Relaxed point defects in Cs4YLa3Se8 (R-3m)

Each is one defect in a periodic cell, named by the atoms that it adds and removes. Nearby atoms may have rearranged, and its site needn't be the most stable one. Unless it was free, the lattice is the bulk crystal's, which may come from another functional.

Se in place of one Cs atom (Cs11La9Se25Y3, charge -3), relaxed in r2SCAN:
48
Lattice="-4.4269 2.5559 8.3752 8.8539 -5.1118 8.3752 13.2808 7.6677 0" pbc="T T T"
Cs 6.698 3.862 0.039
Se 4.459 2.549 2.554
Se 8.84 2.565 2.618
Se 15.582 6.331 2.691
Se 10.879 5.886 2.774
La 6.634 1.24 4.186
La 2.216 1.29 4.202
La 11.072 1.293 4.211
La 4.408 5.088 4.214
La 13.265 5.091 4.204
Y 8.798 5.059 4.299
Se 8.922 7.59 5.55
Se 13.242 7.682 5.697
Se 4.449 -0.103 5.791
Se 8.867 -0.022 5.777
Se 15.587 3.847 5.791
Se 6.647 3.801 5.865
Se 11.012 3.801 5.931
Se 2.204 3.887 5.928
Cs 10.915 -1.609 8.288
Cs -0.294 2.537 8.305
Cs 15.419 6.423 8.311
Cs 10.932 6.637 8.307
Cs 6.838 6.666 8.296
Cs 6.76 -1.353 8.365
Cs 4.448 2.506 8.422
Cs 8.856 2.474 8.412
Cs 13.332 2.547 8.421
Cs 17.819 2.486 8.361
Se 21.008 3.191 9.181
Se 17.601 5.166 10.8
Se 2.113 1.27 10.902
Se 8.869 5.075 10.929
Se 13.23 5.188 10.905
Se 15.523 1.185 11.006
Se 6.73 1.289 10.998
Se 11.047 1.268 10.992
Se 9.188 -2.152 11.146
La 20.116 3.714 11.862
La 4.44 -0.068 12.536
La 15.555 3.846 12.544
Y 13.284 7.657 12.522
La 11.088 3.842 12.557
Y 8.864 0.064 12.671
Se 6.734 -1.315 13.917
Se 15.381 6.452 13.975
Se 13.297 2.545 14.155
Se 8.875 2.554 14.24

Se in place of one Cs atom (Cs11La9Se25Y3, charge +2, atomic moments summing to 0.6 μB), relaxed in r2SCAN:
48
Lattice="-4.4269 2.5559 8.3752 8.8539 -5.1118 8.3752 13.2808 7.6677 0" pbc="T T T"
Se 13.287 7.633 1.806
Se 11.172 6.444 2.45
Se 15.392 6.446 2.447
Se 4.359 2.519 2.557
Se 8.831 2.67 2.551
La 6.62 1.231 4.115
La 2.276 1.308 4.317
Y 8.637 4.981 4.255
La 13.272 5.036 4.318
La 10.998 8.975 4.33
Se 8.847 7.475 5.648
Se 4.436 -0.152 5.718
Se 8.852 0.001 5.719
Se 2.089 3.915 5.702
Se 10.931 3.892 5.713
Se 15.625 3.902 5.717
Se 6.619 3.818 5.766
Se 13.293 7.656 5.814
Cs 6.677 -1.355 8.289
Cs 11.036 -1.338 8.286
Cs -0.065 2.608 8.316
Cs 8.844 2.561 8.325
Cs 17.794 2.556 8.287
Cs 6.67 6.437 8.287
Cs 10.986 6.414 8.319
Cs 4.406 2.536 8.359
Cs 13.29 2.581 8.361
Cs 15.54 6.359 8.369
Se 8.855 -2.737 10.801
Se 2.101 1.206 10.925
Se 6.762 1.239 10.918
Se 10.953 1.238 10.924
Se 15.588 1.19 10.917
Se 17.777 5.067 10.926
Se 8.848 5.184 10.934
Se 13.285 5.242 10.925
La 4.472 -0.006 12.492
La 13.24 0.007 12.482
La 15.517 3.792 12.495
La 6.61 3.863 12.486
La 11.097 3.875 12.49
Y 8.856 0.263 12.635
Y 13.499 7.539 12.64
Se 6.808 -1.185 14.009
Se 8.854 2.583 14.145
Se 13.273 2.551 14.094
Se 15.516 6.374 14.1
Cs 11.059 1.277 16.701

Se in place of one Cs atom (Cs11La9Se25Y3, charge -2, atomic moments summing to 0.7 μB), loosely relaxed in r2SCAN:
48
Lattice="-4.4269 2.5559 8.3752 8.8539 -5.1118 8.3752 13.2808 7.6677 0" pbc="T T T"
Se 12.866 7.638 1.899
Se 4.408 2.543 2.518
Se 8.789 2.585 2.599
Se 10.651 6.059 2.595
Se 2.574 -1.437 2.651
La 13.26 5.271 3.927
La 2.082 1.22 3.982
La 6.581 1.228 4.171
La 11.051 1.342 4.164
Y 8.724 5.047 4.283
Se 8.861 7.569 5.648
Se 15.553 3.902 5.741
Se 4.403 -0.084 5.768
Se 8.853 -0.001 5.768
Se 6.601 3.812 5.813
Se 2.128 3.857 5.775
Se 10.992 3.904 5.764
Se 13.264 7.666 5.799
Cs 6.751 -1.447 8.347
Cs 11.039 -1.385 8.305
Cs -0.154 2.561 8.302
Cs 13.282 2.636 8.334
Cs 17.88 2.559 8.323
Cs 15.457 6.405 8.331
Cs 6.714 6.472 8.295
Cs 10.971 6.561 8.312
Cs 4.366 2.512 8.354
Cs 8.859 2.54 8.355
Se 17.694 5.113 10.839
Se 2.179 1.236 10.948
Se 6.704 1.308 10.949
Se 8.846 5.128 10.881
Se 13.288 5.175 10.944
Se 8.957 -2.126 10.987
Se 15.488 1.203 10.954
Se 11.015 1.313 10.958
La 19.998 3.78 12.323
La 4.465 -0.032 12.524
La 13.21 -0.021 12.535
La 15.526 3.815 12.52
La 11.069 3.905 12.537
Y 0.078 -0.042 12.618
Y 8.85 0.094 12.611
Se 6.738 -1.25 14.02
Se 13.267 2.556 14.138
Se 15.504 6.382 14.088
Se 8.854 2.582 14.168
Cs 11.079 1.278 16.733

Se in place of one La atom (Cs12La8Se25Y3, charge -1), loosely relaxed in r2SCAN:
48
Lattice="-4.4269 2.5559 8.3752 8.8539 -5.1118 8.3752 13.2808 7.6677 0" pbc="T T T"
Se 2.256 -1.284 2.58
Se 4.497 2.521 2.586
Se 8.84 2.655 2.596
Se 10.997 6.404 2.592
La 2.252 1.311 4.198
La 4.443 5.104 4.175
La 13.227 5.137 4.163
Y 17.533 5.097 4.181
Y 8.878 5.154 4.177
La 6.736 1.314 4.325
Se 11.005 3.946 5.738
Se 8.805 7.664 5.731
Se 4.423 -0.129 5.782
Se 0.047 -0.009 5.814
Se 2.254 3.86 5.796
Se 6.742 3.945 5.792
Se 15.507 3.859 5.784
Se 8.859 0.224 5.933
Cs 8.906 -5.003 8.312
Cs 11.031 -1.3 8.309
Cs 13.218 2.549 8.348
Cs 11.014 6.451 8.338
Cs 6.732 -1.158 8.435
Cs 17.678 2.446 8.354
Cs 0.108 2.564 8.366
Cs 8.975 2.706 8.407
Cs 15.49 6.346 8.368
Cs 2.223 6.357 8.375
Cs 6.644 6.423 8.383
Cs 4.544 2.497 8.473
Se 17.811 4.947 10.787
Se 6.925 1.325 10.932
Se 15.566 1.259 10.945
Se 13.18 5.205 10.932
Se 8.911 -2.476 10.977
Se 2.014 1.198 11.003
Se 11.065 1.229 10.978
Se 8.846 5.164 10.972
Se 3.209 -0.737 12.103
La 15.464 3.883 12.444
La 11.025 3.801 12.539
La 6.693 -3.723 12.629
Y 8.814 0.007 12.567
La 6.6 3.739 12.573
Se 13.311 2.578 14.131
Se 6.928 -1.309 14.235
Se 8.885 2.484 14.187
Se 15.279 6.46 14.252

Se in place of one La atom (Cs12La8Se25Y3, charge -3), relaxed in r2SCAN:
48
Lattice="-4.4269 2.5559 8.3752 8.8539 -5.1118 8.3752 13.2808 7.6677 0" pbc="T T T"
Se 4.491 2.484 2.576
Se 8.923 2.673 2.591
Se 11.052 6.321 2.602
Se 15.536 6.313 2.64
La 6.849 0.989 4.151
La 2.276 1.227 4.193
La 4.497 5.029 4.172
Y 8.897 5.09 4.194
La 13.267 5.118 4.24
Y 17.618 4.957 4.423
Se 6.798 3.856 5.714
Se 4.439 -0.123 5.83
Se 0.05 -0.009 5.844
Se 2.222 3.827 5.767
Se 11.03 3.905 5.795
Se 8.897 7.578 5.822
Se 15.444 3.784 5.907
Se 8.901 0.313 6.128
Cs 4.631 2.644 8.21
Cs -0.05 2.663 8.228
Cs 11.02 -1.341 8.327
Cs 17.65 2.334 8.408
Cs 13.245 2.516 8.433
Cs 8.959 2.795 8.438
Cs 2.24 6.31 8.4
Cs 6.714 6.362 8.386
Cs 11.145 6.433 8.419
Cs 2.348 -1.243 8.543
Cs 6.576 -1.23 8.489
Se 1.476 1.219 10.856
Se 6.992 1.345 10.929
Se 17.702 4.769 10.854
Se 8.915 -2.518 10.963
Se 11.063 1.205 10.993
Se 15.57 1.197 11.007
Se 13.231 5.122 11.033
Se 8.879 5.126 11.054
Se 3.893 1.16 11.176
La 6.628 -3.758 12.55
Y 8.823 -0.045 12.573
La 6.575 3.704 12.625
La 11.062 3.749 12.621
La 15.545 3.891 12.604
Se 6.829 -1.276 14.119
Se 8.882 2.423 14.228
Se 13.297 2.439 14.195
Se 15.205 6.322 14.289
Cs 4.42 -2.43 16.627

Se in place of one La atom (Cs12La8Se25Y3, charge -5), relaxed in r2SCAN:
48
Lattice="-4.4269 2.5559 8.3752 8.8539 -5.1118 8.3752 13.2808 7.6677 0" pbc="T T T"
Se 4.457 2.48 2.598
Se 8.883 2.847 2.574
Se 15.295 6.34 2.59
Se 11.02 6.392 2.602
La 6.838 0.848 4.063
La 2.261 1.172 4.195
La 4.53 5.012 4.222
Y 8.903 5.112 4.198
La 13.202 5.084 4.241
Y 17.564 4.958 4.322
Se 4.368 -0.221 5.827
Se 2.282 3.753 5.831
Se 6.835 3.94 5.756
Se 11.003 3.9 5.761
Se 15.376 3.746 5.883
Se 8.876 7.65 5.862
Se 13.301 7.651 5.869
Se 8.809 0.371 6.249
Cs 4.754 2.492 8.046
Cs 8.792 -4.949 8.257
Cs -0.059 2.656 8.308
Cs 10.962 -1.295 8.36
Cs 17.584 2.356 8.426
Cs 13.215 2.477 8.385
Cs 9.093 2.938 8.37
Cs 2.208 6.28 8.437
Cs 6.699 6.398 8.425
Cs 11.142 6.452 8.443
Cs 6.572 -1.242 8.515
Cs 2.307 -1.265 8.57
Se 1.292 1.051 10.84
Se 7.584 1.207 10.755
Se 17.679 4.817 10.886
Se 8.933 -2.582 10.993
Se 11.248 1.19 11.016
Se 15.539 1.238 11.028
Se 13.169 5.03 11.014
Se 8.836 5.109 11.049
Se 4.414 1.883 11.197
La 6.421 3.446 12.451
La 6.612 -3.737 12.581
Y 8.956 -0.098 12.614
La 10.991 3.709 12.617
La 15.503 3.903 12.623
Se 6.854 -1.267 14.147
Se 13.267 2.447 14.237
Se 8.861 2.359 14.253
Se 15.134 6.291 14.306

Se in place of one La atom (Cs12La8Se25Y3, charge -2, atomic moments summing to 0.6 μB), relaxed in r2SCAN:
48
Lattice="-4.4269 2.5559 8.3752 8.8539 -5.1118 8.3752 13.2808 7.6677 0" pbc="T T T"
Se 4.48 2.497 2.58
Se 8.886 2.701 2.584
Se 11.025 6.33 2.606
Se 15.577 6.313 2.624
La 2.259 1.229 4.196
La 6.78 1.176 4.184
La 4.465 5.055 4.19
Y 8.877 5.129 4.192
La 13.265 5.119 4.194
Y 17.639 4.976 4.362
Se 4.459 -0.112 5.804
Se 2.218 3.814 5.798
Se 6.755 3.845 5.771
Se 15.463 3.797 5.837
Se 11.015 3.887 5.77
Se 8.876 7.587 5.799
Se 13.32 7.639 5.813
Se 8.895 0.242 6.06
Cs 11.061 -1.354 8.337
Cs -0.033 2.549 8.302
Cs 6.625 -1.32 8.424
Cs 17.637 2.349 8.399
Cs 4.512 2.525 8.372
Cs 13.257 2.514 8.411
Cs 8.948 2.715 8.422
Cs 2.203 6.348 8.379
Cs 15.576 6.338 8.448
Cs 6.674 6.396 8.368
Cs 11.098 6.418 8.38
Se 17.701 4.842 10.833
Se 1.796 1.23 10.896
Se 6.941 1.308 10.93
Se 8.918 -2.508 10.97
Se 11.032 1.189 10.993
Se 15.549 1.193 11.015
Se 8.86 5.116 10.991
Se 13.23 5.159 10.99
Se 4.111 1.211 11.681
La 6.611 -3.746 12.535
Y 8.843 -0.075 12.618
La 6.598 3.767 12.574
La 11.057 3.763 12.584
La 15.541 3.907 12.568
Se 6.872 -1.305 14.168
Se 8.861 2.45 14.184
Se 13.277 2.471 14.163
Se 15.196 6.324 14.252
Cs 4.407 -2.444 16.617

Se in place of one La atom (Cs12La8Se25Y3, charge -4, atomic moments summing to 0.6 μB), relaxed in r2SCAN:
48
Lattice="-4.4269 2.5559 8.3752 8.8539 -5.1118 8.3752 13.2808 7.6677 0" pbc="T T T"
Se 4.471 2.476 2.599
Se 8.873 2.75 2.576
Se 15.406 6.322 2.604
Se 11.018 6.36 2.6
La 6.862 0.915 4.124
La 2.263 1.192 4.196
La 4.511 5.023 4.196
Y 8.882 5.096 4.191
La 13.22 5.09 4.229
Y 17.621 4.997 4.308
Se 6.797 3.891 5.741
Se 10.996 3.885 5.744
Se 4.409 -0.159 5.82
Se 2.25 3.785 5.804
Se 8.868 7.609 5.835
Se 15.421 3.785 5.863
Se 13.306 7.642 5.851
Se 8.826 0.386 6.264
Cs 8.807 -4.964 8.247
Cs 4.656 2.554 8.175
Cs 10.996 -1.327 8.349
Cs -0.062 2.602 8.32
Cs 17.603 2.361 8.403
Cs 13.216 2.496 8.381
Cs 9.055 2.94 8.391
Cs 2.197 6.3 8.416
Cs 6.679 6.387 8.405
Cs 11.105 6.43 8.412
Cs 2.33 -1.251 8.543
Cs 6.57 -1.253 8.49
Se 7.366 1.289 10.791
Se 1.521 1.158 10.879
Se 17.688 4.804 10.87
Se 8.923 -2.554 10.984
Se 11.142 1.198 11.015
Se 15.54 1.218 11.005
Se 13.188 5.088 10.994
Se 8.815 5.109 11.059
Se 4.44 1.494 11.335
La 6.426 3.511 12.53
La 6.61 -3.744 12.57
Y 8.904 -0.083 12.61
La 11.004 3.751 12.612
La 15.511 3.903 12.6
Se 6.861 -1.28 14.155
Se 8.851 2.395 14.228
Se 13.261 2.453 14.203
Se 15.158 6.305 14.278

Se in place of one Y atom (Cs12La9Se25Y2, charge -1), relaxed in r2SCAN:
48
Lattice="-4.4269 2.5559 8.3752 8.8539 -5.1118 8.3752 13.2808 7.6677 0" pbc="T T T"
Cs 6.651 3.846 0.019
Se 2.158 -1.242 2.569
Se 4.411 2.579 2.562
Se 8.876 2.719 2.637
Se 11.008 6.371 2.585
La 13.191 5.069 4.143
La 6.622 1.242 4.198
La -2.175 1.298 4.194
Y 8.85 5.133 4.178
La 2.284 1.337 4.328
Se 6.762 3.962 5.744
Se 8.869 -0.007 5.844
Se 10.995 3.846 5.775
Se 2.16 3.958 5.787
Se 8.918 7.565 5.789
Se 13.289 7.607 5.813
Se 15.421 3.804 5.922
Se 4.442 0.325 5.963
Cs 6.579 -1.302 8.307
Cs 8.814 2.52 8.342
Cs 17.774 2.599 8.348
Cs 6.615 6.468 8.332
Cs 11.049 -1.34 8.366
Cs 2.29 -1.154 8.428
Cs 13.234 2.39 8.354
Cs 0.112 2.513 8.426
Cs -4.297 2.561 8.372
Cs 4.622 2.811 8.405
Cs 11.06 6.342 8.351
Se 2.496 1.453 10.838
Se 13.318 4.914 10.826
Se 10.996 1.208 10.94
Se 8.756 5.068 10.884
Se 17.738 5.086 10.937
Se 8.893 -2.493 10.996
Se 6.767 1.204 10.989
Se 15.587 1.267 10.964
Se 12.063 6.917 12.094
La 6.587 3.784 12.546
La 10.997 3.772 12.473
La 4.382 -0.005 12.558
Y 8.847 -0.027 12.555
La 13.318 0.021 12.557
La 15.567 3.865 12.644
Se 8.852 2.462 14.128
Se 6.792 -1.257 14.152
Se 13.226 2.594 14.158
Se 15.727 6.249 14.298

Se in place of one Y atom (Cs12La9Se25Y2, charge -3), relaxed in r2SCAN:
48
Lattice="-4.4269 2.5559 8.3752 8.8539 -5.1118 8.3752 13.2808 7.6677 0" pbc="T T T"
Se 4.427 2.627 2.538
Se 2.064 -1.136 2.594
Se 8.883 2.761 2.621
Se 10.978 6.42 2.615
La 2.251 1.277 4.237
La 6.624 1.292 4.2
La 11.066 1.332 4.16
Y 8.856 5.205 4.191
La 13.333 5.171 4.26
Se 10.936 3.914 5.778
Se 2.135 3.958 5.79
Se 6.749 3.989 5.759
Se 8.866 7.634 5.796
Se -0.024 0.08 5.875
Se 8.903 0.091 5.856
Se 4.453 0.368 5.957
Se 15.066 3.688 6.107
Cs 12.98 2.043 8.212
Cs 6.572 -1.216 8.322
Cs 17.667 2.696 8.313
Cs 10.994 -1.368 8.382
Cs 2.252 -1.206 8.358
Cs 15.496 -1.221 8.39
Cs -4.352 2.52 8.435
Cs 8.839 2.623 8.387
Cs 4.567 2.859 8.377
Cs 6.68 6.53 8.383
Cs 0.048 2.525 8.492
Cs 11.151 6.473 8.467
Se 13.32 4.366 10.372
Se 2.514 1.505 10.832
Se 4.422 -2.493 10.939
Se 8.862 5.175 10.922
Se 8.822 -2.447 10.981
Se 10.946 1.212 11.007
Se 6.749 1.288 10.978
Se 15.581 1.267 10.988
Se 13.201 6.029 12.029
Y 8.848 -0.01 12.548
La 6.627 -3.791 12.578
La 4.39 0.065 12.585
La 13.284 0.057 12.557
La 11.115 3.947 12.574
La 15.436 4 12.592
Se 8.837 2.42 14.062
Se 6.768 -1.222 14.158
Se 13.278 2.569 14.223
Se 2.548 -1.306 14.395

Se in place of one Y atom (Cs12La9Se25Y2, charge -5), loosely relaxed in r2SCAN:
48
Lattice="-4.4269 2.5559 8.3752 8.8539 -5.1118 8.3752 13.2808 7.6677 0" pbc="T T T"
Se 4.321 2.502 2.472
Se 8.886 2.719 2.618
Se 10.996 6.374 2.561
Se 15.394 6.42 2.639
Y 8.873 5.085 4.142
La 6.456 0.942 4.187
La 2.126 1.282 4.21
La 4.385 4.993 4.162
La 13.322 5.088 4.206
Se 5.797 -1.717 4.94
Se 6.775 3.913 5.641
Se 1.995 4.001 5.705
Se 10.964 3.854 5.773
Se 8.935 7.45 5.75
Se 13.157 7.663 5.816
Se 8.949 0.071 5.879
Se 15.166 3.599 5.936
Se 4.096 0.872 6.158
Cs 10.971 -1.376 8.323
Cs 2.242 -1.269 8.286
Cs 6.409 -1.232 8.264
Cs 8.817 2.566 8.345
Cs 17.61 2.583 8.274
Cs 6.707 6.578 8.316
Cs 13.102 2.255 8.359
Cs 0.071 2.455 8.396
Cs 4.894 3.162 8.373
Cs 2.165 6.28 8.384
Cs -4.15 2.526 8.467
Cs 11.172 6.377 8.485
Se 2.787 1.6 10.315
Se 13.249 4.722 10.8
Se 8.714 -2.453 10.914
Se 15.533 1.106 10.918
Se 10.918 1.157 10.943
Se 8.821 5.105 10.864
Se 17.608 5.054 10.892
Se 6.699 1.254 10.951
Y 8.727 -0.006 12.508
La 15.446 3.73 12.541
La 6.575 3.801 12.522
La 11.05 3.823 12.533
La 19.829 3.855 12.533
La 3.977 0.013 12.576
Se 6.659 -1.255 14.102
Se 8.793 2.403 14.109
Se 13.193 2.41 14.188
Se 15.811 5.675 14.521

Se in place of one Y atom (Cs12La9Se25Y2, charge -2, atomic moments summing to 0.6 μB), loosely relaxed in r2SCAN:
48
Lattice="-4.4269 2.5559 8.3752 8.8539 -5.1118 8.3752 13.2808 7.6677 0" pbc="T T T"
Cs 6.644 3.832 0.021
Se 2.007 -1.137 2.5
Se 4.427 2.598 2.531
Se 8.9 2.743 2.633
Se 10.969 6.413 2.605
La 2.247 1.262 4.201
La 6.627 1.271 4.186
La 11.076 1.329 4.178
La 4.425 5.105 4.194
Y 8.865 5.17 4.189
La 13.312 5.178 4.186
Se 6.767 3.961 5.747
Se 8.898 0.047 5.831
Se -0.03 0.056 5.826
Se 2.113 3.93 5.768
Se 10.974 3.915 5.777
Se 8.859 7.638 5.783
Se 4.448 0.367 5.921
Se 15.18 3.731 6.032
Cs 2.305 -1.157 8.307
Cs 6.553 -1.195 8.318
Cs 13.094 2.222 8.306
Cs 8.843 -5.041 8.403
Cs 11.025 -1.327 8.38
Cs 8.858 2.599 8.376
Cs 17.66 2.619 8.356
Cs 4.561 2.853 8.36
Cs 6.707 6.472 8.403
Cs 11.075 6.494 8.394
Cs 0.032 2.51 8.464
Se 13.321 4.695 10.512
Se 2.502 1.478 10.805
Se 4.395 -2.531 10.938
Se 8.897 5.136 10.948
Se 8.815 -2.417 10.975
Se 10.977 1.235 11.012
Se 6.762 1.296 10.975
Se 15.557 1.251 10.984
La 4.413 0.079 12.497
Se 13.225 6.065 12.466
La 6.634 -3.78 12.557
Y 8.847 0 12.559
La 11.092 3.858 12.625
La 15.469 3.861 12.604
Se 6.717 -1.209 14.14
Se 8.845 2.451 14.128
Se 13.289 2.495 14.237
Se 2.397 -1.307 14.285

Se in place of one Y atom (Cs12La9Se25Y2, charge -4, atomic moments summing to 0.6 μB), relaxed in r2SCAN:
48
Lattice="-4.4269 2.5559 8.3752 8.8539 -5.1118 8.3752 13.2808 7.6677 0" pbc="T T T"
Se 4.353 2.522 2.518
Se 8.861 2.705 2.636
Se 10.981 6.369 2.591
Se 15.324 6.436 2.617
Se 5.726 -1.726 4.16
La 6.528 1.07 4.167
La 4.39 5.052 4.162
Y 8.867 5.112 4.161
La 13.311 5.082 4.235
La 2.184 1.228 4.256
Se 6.773 3.918 5.652
Se 10.937 3.838 5.785
Se 2.059 3.94 5.751
Se 8.894 7.511 5.772
Se 8.885 0.023 5.864
Se 13.184 7.656 5.852
Se 15.185 3.617 5.959
Se 4.252 0.632 6.161
Cs 6.4 -1.321 8.176
Cs 17.617 2.574 8.315
Cs 4.795 3.165 8.267
Cs 10.964 -1.386 8.361
Cs 13.096 2.268 8.372
Cs -4.258 2.517 8.448
Cs 8.797 2.532 8.374
Cs 2.154 6.329 8.388
Cs 15.46 6.378 8.374
Cs 6.699 6.534 8.361
Cs 0.03 2.432 8.473
Cs 11.131 6.368 8.495
Se 2.871 1.621 10.34
Se 13.233 4.724 10.821
Se 8.802 5.083 10.9
Se 17.644 5.069 10.913
Se 8.764 -2.483 10.958
Se 6.697 1.211 10.968
Se 10.913 1.154 10.981
Se 15.539 1.163 10.953
La 4.129 0.004 12.547
Y 8.754 -0.042 12.543
La 6.582 3.788 12.535
La 11.047 3.834 12.564
La 15.434 3.81 12.569
La 19.863 3.846 12.557
Se 6.675 -1.267 14.143
Se 8.781 2.39 14.123
Se 13.219 2.45 14.218
Se 15.751 5.949 14.46

Cs in place of one Se atom (Cs13La9Se23Y3, charge +3), relaxed in r2SCAN:
48
Lattice="-4.4269 2.5559 8.3752 8.8539 -5.1118 8.3752 13.2808 7.6677 0" pbc="T T T"
Se 15.543 6.044 2.521
Se 8.816 2.668 2.64
Se 4.34 2.6 2.662
Se 11.082 6.356 2.676
La 2.251 0.825 3.887
La -2.155 1.292 4.229
La 6.61 1.286 4.239
La 10.999 1.328 4.222
Y 8.965 5.149 4.225
La 13.267 5.001 4.261
Se 4.335 -0.059 5.752
Se 8.819 0.01 5.824
Se 0.148 0.066 5.802
Se 10.987 3.844 5.806
Se 15.583 3.797 5.808
Cs 1.951 3.939 5.784
Se 6.645 3.925 5.758
Se 8.925 7.596 5.807
Cs 6.605 -1.306 8.366
Cs 11.026 -1.257 8.373
Cs 13.267 2.541 8.369
Cs 8.859 2.585 8.37
Cs 17.844 2.593 8.373
Cs 11.098 6.235 8.366
Cs 15.522 6.316 8.427
Cs 6.714 6.392 8.429
Cs 15.547 -1.074 8.546
Cs 4.402 2.565 8.473
Cs -0.164 2.385 8.556
Se 6.453 1.378 10.808
Se 15.799 1.386 10.901
Se 4.48 -2.536 11.029
Se 2.091 1.241 11.013
Se 8.857 5.043 11.03
Se 8.99 -2.399 11.14
Se 10.992 1.066 11.149
Se 13.308 5.103 11.055
Y 8.426 0.242 12.189
La 13.675 0.179 12.282
La 4.339 0.02 12.597
La 11.075 3.764 12.611
La 15.574 3.883 12.637
Y 13.298 7.539 12.602
Se 6.847 -1.152 14.105
Se 8.835 2.305 14.105
Se 2.155 -1.229 14.183
Se 13.294 2.393 14.185
Cs 4.423 -2.55 16.738

Cs in place of one Se atom (Cs13La9Se23Y3, charge -1, atomic moments summing to 0.8 μB), relaxed in r2SCAN:
48
Lattice="-4.4269 2.5559 8.3752 8.8539 -5.1118 8.3752 13.2808 7.6677 0" pbc="T T T"
Se 15.651 6.285 2.429
Se 10.922 6.302 2.48
Se 4.411 2.589 2.557
Se 8.83 2.611 2.614
La 2.141 1.229 4.033
La 13.306 5.163 4.053
La 6.605 1.268 4.197
La 11.062 1.301 4.202
La 4.404 5.102 4.204
Y 8.887 5.129 4.158
Se 4.354 -0.079 5.763
Se 8.849 0.004 5.793
Se 2.117 3.812 5.765
Se 6.721 3.868 5.758
Se 11.041 3.931 5.761
Se 15.564 3.918 5.768
Se 8.947 7.591 5.764
Cs 13.196 7.669 6.21
Cs 6.617 -1.253 8.336
Cs 11.092 -1.248 8.348
Cs 17.682 2.557 8.348
Cs 15.519 -1.26 8.373
Cs 4.427 2.55 8.363
Cs 8.861 2.516 8.376
Cs 13.291 2.558 8.363
Cs 6.643 6.371 8.366
Cs 0.046 2.794 8.49
Cs 10.862 6.211 8.517
Cs 15.639 6.297 8.498
Se 8.851 -2.362 10.828
Se 8.811 5.091 10.932
Se 17.728 5.094 10.903
Se 2.16 1.235 10.979
Se 15.538 1.237 10.994
Se 6.697 1.255 10.993
Se 11.01 1.265 10.992
Se 13.291 5.167 10.972
La 6.702 -3.839 12.401
Y -0.02 0.012 12.532
Y 8.86 -0.022 12.542
La 4.455 -0.029 12.575
La 15.534 3.823 12.577
La 11.058 3.87 12.578
Se 6.752 -1.268 14.14
Se 2.149 -1.239 14.133
Se 8.865 2.482 14.141
Se 13.294 2.565 14.167
Cs 17.707 5.11 16.736

Cs in place of one Se atom (Cs13La9Se23Y3, charge -3), loosely relaxed in r2SCAN:
48
Lattice="-4.4269 2.5559 8.3752 8.8539 -5.1118 8.3752 13.2808 7.6677 0" pbc="T T T"
Se 4.518 2.502 2.343
Se 8.853 2.679 2.56
Se 15.589 6.302 2.582
Se 11.046 6.369 2.599
La 2.367 1.225 4.105
La 4.522 4.998 4.112
La -2.159 1.3 4.204
La 6.601 1.314 4.177
La 11.015 1.331 4.179
Y 8.868 5.104 4.204
La 13.307 5.137 4.214
Se 4.448 -0.132 5.827
Se 0.048 0.029 5.823
Se 8.857 0.001 5.828
Se 15.582 3.834 5.794
Se 6.793 3.878 5.82
Se 11.044 3.874 5.802
Se 8.897 7.606 5.796
Cs 1.994 3.971 5.955
Cs 4.425 2.594 8.339
Cs 8.917 -5.057 8.389
Cs 2.225 -1.279 8.37
Cs 6.648 -1.299 8.35
Cs 11.08 -1.273 8.375
Cs 13.274 2.468 8.405
Cs 17.75 2.549 8.383
Cs 8.88 2.56 8.362
Cs 11.083 6.35 8.375
Cs 6.651 6.38 8.371
Cs 15.557 -1.1 8.507
Cs -0.125 2.425 8.492
Se 6.52 1.343 10.787
Se 8.875 -2.397 10.996
Se 2.11 1.222 10.952
Se 10.946 1.216 10.954
Se 15.608 1.242 10.961
Se 8.849 5.119 10.951
Se 17.709 5.103 10.962
Se 13.286 5.151 10.977
Y 8.525 0.202 12.274
Y 0.031 -0.008 12.577
La 4.388 0.022 12.563
La 11.061 3.78 12.564
La 15.482 3.788 12.594
Se 6.759 -1.181 14.142
Se 8.843 2.391 14.13
Se 13.275 2.503 14.188
Se 15.437 6.403 14.17

Cs in place of one Se atom (Cs13La9Se23Y3, charge -2, atomic moments summing to 0.4 μB), loosely relaxed in r2SCAN:
48
Lattice="-4.4269 2.5559 8.3752 8.8539 -5.1118 8.3752 13.2808 7.6677 0" pbc="T T T"
Se 2.373 -1.371 2.462
Se 4.413 2.565 2.545
Se 10.915 6.299 2.479
Se 8.83 2.619 2.593
La 2.143 1.235 4.089
La 13.286 5.181 4.075
La 6.61 1.262 4.197
La 11.057 1.317 4.189
Y 8.884 5.126 4.173
Se 4.383 -0.094 5.768
Se 8.855 -0.002 5.804
Se 2.115 3.868 5.774
Se 6.698 3.866 5.774
Se 11.007 3.901 5.782
Se 15.556 3.915 5.791
Se 8.916 7.581 5.779
Cs 13.247 7.663 6.178
Cs 6.637 -1.272 8.345
Cs 4.386 2.54 8.347
Cs 17.695 2.56 8.343
Cs 11.086 -1.267 8.353
Cs 8.843 2.53 8.366
Cs -4.391 2.552 8.384
Cs 13.287 2.579 8.351
Cs 6.631 6.362 8.351
Cs 2.343 -1.334 8.481
Cs 0.037 2.713 8.464
Cs 10.929 6.276 8.464
Se 8.851 -2.373 10.859
Se 8.827 5.111 10.908
Se 17.73 5.093 10.899
Se 2.163 1.233 10.963
Se 6.694 1.248 10.973
Se 15.547 1.238 10.973
Se 11.005 1.264 10.965
Se 13.291 5.177 10.967
La 6.697 -3.867 12.437
Y -0.024 0.014 12.539
Y 8.855 -0.023 12.543
La 4.465 -0.026 12.576
La 13.249 -0.011 12.57
La 15.535 3.814 12.577
La 11.061 3.88 12.567
Se 2.167 -1.247 14.139
Se 8.856 2.497 14.141
Se 6.759 -1.266 14.16
Se 13.284 2.565 14.175
Cs 11.081 1.299 16.737
